Relaxed crystal structures

PbBiO2Cl (Cmmm), relaxed in r2SCAN+rVV10:
{"group": "Cmmm", "cell": {"a": 5.562, "b": 12.34, "c": 5.622}, "sites": [["Bi", "4i", 0, 0.16, 0], ["Pb", "4j", 0, 0.357, 0.5], ["O", "8m", 0.25, 0.25, 0.2373], ["Cl", "2b", 0.5, 0, 0], ["Cl", "2d", 0, 0, 0.5]]}

BaBiO2Cl (P-4m2), relaxed in r2SCAN+rVV10:
{"group": "P-4m2", "cell": {"a": 5.76, "c": 13.078}, "sites": [["Bi", "2e", 0, 0, 0.1746], ["Ba", "2f", 0.5, 0.5, 0.1397], ["Bi", "2g", 0, 0.5, 0.3285], ["Ba", "2g", 0, 0.5, 0.6274], ["O", "8l", 0.2291, 0.2498, 0.253], ["Cl", "2g", 0, 0.5, -0.0048], ["Cl", "1c", 0.5, 0.5, 0.5], ["Cl", "1d", 0, 0, 0.5]]}

TlBi3O4Cl2 (P4/mmm), relaxed in r2SCAN+rVV10:
{"group": "P4/mmm", "cell": {"a": 5.556, "c": 12.727}, "sites": [["Cl", "1a", 0, 0, 0], ["Cl", "1c", 0.5, 0.5, 0], ["Bi", "4i", 0, 0.5, 0.152], ["O", "8r", 0.2383, 0.2383, 0.2351], ["Bi", "2g", 0, 0, 0.3292], ["Tl", "2h", 0.5, 0.5, 0.3755], ["Cl", "2e", 0, 0.5, 0.5]]}
